Relaxed structures: AlAs0.75P0.25/Zn0.1875Cd0.8125S on GaAs(110)

Each layer is strained to the substrate's lattice, and an alloy is one quasirandom cell.

A superlattice of the two layers (Al32As24Cd26P8S32Zn6), relaxed in r2SCAN:
128
Lattice="7.9917 0 0 0 11.302 0 0 0 32.4904" pbc="T T T"
Al 7.988 0.12 1.018
Al 0 5.76 1.037
Al 3.996 5.757 1.017
Al 4 0.118 1.056
As 1.997 4.399 1.081
As 5.995 4.4 1.106
As 1.997 10.06 1.106
As 5.995 10.056 1.086
As 4.006 1.591 3.028
As 7.981 1.589 2.995
As 4.003 7.209 2.999
As 7.985 7.209 3.022
Al 5.991 8.632 3.045
Al 1.998 2.993 3.057
Al 5.993 3.032 3.112
Al 2.001 8.62 3.06
Al 0 0.135 4.986
Al 3.996 0.173 5.041
As 2.004 4.416 5.04
Al 4.037 5.804 5.032
Al 7.95 5.79 5.047
As 2.008 10.033 5.046
As 5.985 10.033 5.042
P 5.986 4.415 5.051
P 4.005 1.586 6.957
As 7.984 1.585 6.956
Al 2.04 2.946 6.986
Al 5.953 2.982 6.952
P 4.003 7.211 6.963
P 7.985 7.211 6.962
Al 1.998 8.545 6.988
Al 5.994 8.554 6.992
Al 7.986 0.149 8.939
Al 4.002 0.184 8.883
As 2.003 4.41 8.944
As 5.989 4.409 8.945
Al 3.998 5.837 8.908
Al 7.99 5.83 8.896
As 2.007 10.039 8.941
As 5.984 10.039 8.941
As 4.004 1.576 10.903
As 7.982 1.577 10.94
Al 2 2.991 10.939
As 4.002 7.215 10.936
As 7.985 7.228 10.917
Al 5.985 8.648 10.948
Al 5.99 3.027 10.975
Al 2.007 8.639 10.953
Al 0 0.152 12.939
Al 3.996 0.19 12.927
As 1.996 4.422 12.924
P 5.994 4.419 12.918
Al 7.949 5.8 12.917
Al 4.037 5.807 12.95
As 2.007 10.036 12.965
As 5.985 10.037 12.969
P 4.004 1.664 14.771
Al 5.976 2.974 14.808
As 7.983 1.558 14.931
Al 2.016 2.938 14.858
P 7.984 7.146 14.858
P 4.002 7.179 14.893
Al 1.98 8.468 14.857
Al 6.01 8.481 14.872
Cd 3.997 0.008 16.643
S 2.008 4.292 16.728
S 5.983 4.297 16.703
Zn 0 5.654 16.659
Zn 3.995 5.676 16.687
S 1.899 9.802 16.733
Zn 7.986 11.247 16.74
S 6.089 9.803 16.751
Cd 6.022 2.723 18.732
S 0.001 6.744 18.742
S -0.001 1.128 18.772
Cd 1.968 2.722 18.753
S 3.994 6.773 18.766
Cd 1.984 8.298 18.788
Cd 6.006 8.291 18.798
S 3.996 1.232 18.857
S 1.984 4 20.928
S 6.008 3.997 20.916
S 1.992 9.618 20.941
S 5.999 9.618 20.945
Cd 3.997 5.512 20.974
Cd 7.991 5.535 20.963
Cd 0 11.181 20.985
Cd 3.996 11.157 20.964
S 3.997 1.243 23.067
Cd 1.968 2.728 23.103
Cd 6.025 2.731 23.096
Cd 1.983 8.305 23.1
Cd 6.009 8.304 23.103
S 0 1.145 23.191
S 0 6.751 23.181
S 3.996 6.782 23.181
S 2.001 4.246 25.128
S 5.993 4.243 25.129
Zn 0 5.492 25.148
Zn 3.998 5.504 25.139
S 1.886 9.798 25.131
S 6.106 9.799 25.13
Zn 0 11.159 25.141
Cd 3.996 11.178 25.176
S 0 1.151 27.089
S 0 6.737 27.124
S 3.997 6.776 27.1
Cd 6.012 8.294 27.147
Cd 1.97 2.733 27.151
Cd 6.023 2.736 27.159
Cd 1.981 8.294 27.15
S 3.997 1.248 27.282
S 1.991 3.999 29.329
S 6.002 3.996 29.343
Cd 3.997 5.512 29.314
S 1.996 9.618 29.3
S 5.997 9.619 29.295
Cd 0 11.156 29.284
Cd 0 5.524 29.355
Cd 3.996 11.144 29.382
S 0 1.197 31.481
S 3.995 1.215 31.538
S 0.002 6.881 31.526
S 3.995 6.868 31.499
Cd 1.99 2.811 31.562
Cd 6.001 2.81 31.584
Cd 2.002 8.485 31.573
Cd 5.991 8.476 31.561
